Relaxed structures from a DFT study of the aqueous equilibrium [Cu(NH3)4(H2O)]²⁺ + NH3 ⇌ [Cu(NH3)5]²⁺ + H2O

They can include metastable forms and fragments. Learned potentials proposed many of the starting structures.

A dissolved species (1 Cu, 15 H and 5 N atoms, charge +2, doublet), relaxed in B3LYP-D4 in a continuum of water:
21
pbc="F F F"
Cu 0.081 -0.163 0.171
N -1.521 -1.471 0.158
H -1.622 -1.964 -0.732
H -1.422 -2.186 0.885
H -2.406 -0.99 0.333
N -0.672 1.28 -1.394
H -0.697 2.245 -1.056
H -1.621 1.058 -1.705
H -0.087 1.283 -2.233
N 1.868 0.798 0.574
H 1.728 1.737 0.955
H 2.448 0.901 -0.263
H 2.425 0.279 1.259
N 1.092 -1.432 -1.11
H 1.534 -2.204 -0.602
H 1.835 -0.949 -1.621
H 0.473 -1.85 -1.809
N -0.747 0.777 1.817
H -0.442 1.75 1.892
H -0.476 0.311 2.687
H -1.77 0.788 1.792

A dissolved species (1 Cu, 15 H and 5 N atoms, charge +2, doublet), relaxed in B3LYP-D4 in a continuum of water:
21
pbc="F F F"
Cu 0.201 0.126 -0.064
N 1.509 -1.449 -0.365
H 1.67 -1.995 0.484
H 2.423 -1.116 -0.683
H 1.168 -2.102 -1.076
N -0.161 0.166 -2.098
H 0.547 0.715 -2.593
H -0.158 -0.769 -2.514
H -1.069 0.585 -2.316
N -1.629 -1.056 0.522
H -2.376 -0.988 -0.173
H -1.429 -2.053 0.635
H -2.028 -0.739 1.409
N 0.963 0.353 1.842
H 1.163 -0.545 2.288
H 0.32 0.854 2.46
H 1.84 0.883 1.833
N -0.627 2.019 0.082
H 0.065 2.744 -0.13
H -0.984 2.214 1.021
H -1.407 2.154 -0.565

A dissolved species (1 Cu, 15 H and 5 N atoms, charge +2, doublet), relaxed in B3LYP-D4 in a continuum of water:
21
pbc="F F F"
Cu -0.001 -0.007 0
N 2.006 0.126 0.737
H 2.434 -0.801 0.807
H 2.598 0.674 0.107
H 2.083 0.556 1.662
N 0.717 -0.832 -1.719
H -0.033 -1.017 -2.391
H 1.391 -0.216 -2.182
H 1.191 -1.722 -1.544
N -0.816 1.649 -1.096
H -1.839 1.624 -1.088
H -0.53 1.677 -2.078
H -0.542 2.545 -0.684
N -0.714 0.808 1.726
H -1.731 0.92 1.702
H -0.495 0.224 2.538
H -0.312 1.732 1.902
N -1.195 -1.749 0.346
H -0.725 -2.381 1
H -1.381 -2.289 -0.502
H -2.104 -1.524 0.758

A dissolved species (1 Cu, 15 H and 5 N atoms, charge +2, doublet), relaxed in B3LYP-D4 in a continuum of water:
21
pbc="F F F"
Cu -0.24 0.068 0
N -1.048 -1.836 0.014
H -2.07 -1.808 0.061
H -0.727 -2.384 0.817
H -0.803 -2.369 -0.824
N 0.058 2.114 0
H 0.603 2.423 0.809
H 0.558 2.433 -0.833
H -0.83 2.624 0.028
N -0.465 0.136 2.054
H -1.414 0.42 2.316
H -0.294 -0.771 2.496
H 0.176 0.803 2.491
N 1.937 -0.53 -0.028
H 2.322 -0.56 -0.976
H 2.09 -1.458 0.375
H 2.525 0.116 0.503
N -0.549 0.137 -2.042
H 0.009 0.861 -2.502
H -0.311 -0.75 -2.494
H -1.529 0.33 -2.265

A dissolved species with 12 outer waters (1 Cu, 39 H, 5 N and 12 O atoms, charge +2, doublet), relaxed in B3LYP-D4 in a continuum of water:
57
pbc="F F F"
Cu 0.834 0.696 -0.159
N 2.118 -0.911 -0.078
H 1.894 -1.481 0.745
H 3.079 -0.57 0.008
H 2.07 -1.516 -0.899
N 0.851 0.549 -2.212
H 1.8 0.749 -2.553
H 0.609 -0.412 -2.474
H 0.2 1.176 -2.687
N -1.099 -0.423 0.229
H -1.779 0.137 0.744
H -1.549 -0.686 -0.648
H -0.96 -1.281 0.759
N 1.303 1.118 1.81
H 1.635 0.304 2.33
H 0.463 1.466 2.287
H 2.024 1.839 1.885
N -0.023 2.567 -0.33
H 0.596 3.234 -0.797
H -0.294 2.98 0.564
H -0.874 2.475 -0.899
O -0.955 -0.831 3.614
H -1.808 -1.286 3.666
H -1.173 0.088 3.326
O -2.532 1.788 -1.772
H -2.45 0.881 -2.146
H -3.086 2.296 -2.407
O -3.28 2.066 0.835
H -4.083 1.543 0.975
H -3.041 1.927 -0.118
O 3.794 1.128 -2.686
H 4.263 0.39 -3.104
H 4.066 1.092 -1.741
O 0.024 -3.678 0.001
H 0.299 -3.217 0.835
H -0.814 -4.114 0.218
O 4.489 1.046 0.032
H 4.032 1.751 0.518
H 5.432 1.219 0.179
O -2.3 -0.763 -2.868
H -1.545 -1.382 -2.711
H -3.098 -1.304 -2.767
O -4.08 3.332 -3.491
H -5.027 3.128 -3.434
H -3.865 3.216 -4.43
O 0.895 -2.379 2.242
H 1.265 -2.993 2.915
H 0.237 -1.819 2.717
O -1.448 1.785 2.852
H -2.115 1.903 2.131
H -1.753 2.341 3.583
O -0.106 -2.347 -2.393
H 0.051 -3.038 -3.053
H -0.071 -2.808 -1.516
O 1.946 -4.14 4.129
H 2.151 -5.009 3.749
H 2.79 -3.83 4.493

A dissolved species with 12 outer waters (1 Cu, 41 H, 5 N and 13 O atoms, charge +2, doublet), relaxed in B3LYP-D4 in a continuum of water:
60
pbc="F F F"
Cu 0.557 -0.318 1.659
N 1.099 -2.3 1.396
H 0.414 -2.952 1.792
H 2.004 -2.5 1.828
H 1.184 -2.524 0.403
N 1.771 0.186 0.074
H 2.683 -0.269 0.145
H 1.366 -0.104 -0.817
H 1.929 1.197 0.012
N -0.79 -0.846 3.126
H -0.911 -1.86 3.204
H -0.46 -0.504 4.031
H -1.722 -0.446 2.968
N 2.265 0.249 3.177
H 3.076 -0.367 3.088
H 1.979 0.209 4.158
H 2.605 1.199 3.014
N -0.307 1.565 1.643
H 0.24 2.254 1.118
H -0.412 1.921 2.595
H -1.243 1.541 1.233
O -1.23 -1.087 -0.438
H -1.962 -1.546 0.03
H -1.631 -0.297 -0.866
O -2.192 1.216 -1.624
H -2.761 1.088 -2.397
H -1.361 1.647 -1.969
O -0.248 4.12 -4.498
H 0.586 4.497 -4.82
H -0.667 3.749 -5.29
O -3.528 2.142 0.56
H -3.14 2.984 0.842
H -3.028 1.88 -0.253
O -3.575 0.13 2.385
H -4.366 0.255 2.928
H -3.566 0.886 1.743
O 1.385 0.078 -3.49
H 1.029 -0.733 -3.061
H 2.334 0.09 -3.226
O 3.216 -2.537 -1.571
H 2.238 -2.46 -1.677
H 3.36 -2.679 -0.623
O 4.028 -0.117 -2.593
H 4.154 0.514 -1.869
H 3.82 -0.976 -2.148
O 1.43 3.201 -0.288
H 2.116 3.837 -0.537
H 0.996 2.931 -1.136
O -3.217 -2.233 1.111
H -4.037 -2.568 0.719
H -3.459 -1.399 1.593
O 0.126 2.256 -2.488
H 0.012 2.895 -3.23
H 0.608 1.473 -2.87
O -1.369 -3.836 2.379
H -2.112 -3.342 1.962
H -1.782 -4.418 3.033
O 0.526 -2.2 -2.097
H -0.173 -1.863 -1.469
H 0.111 -2.911 -2.606
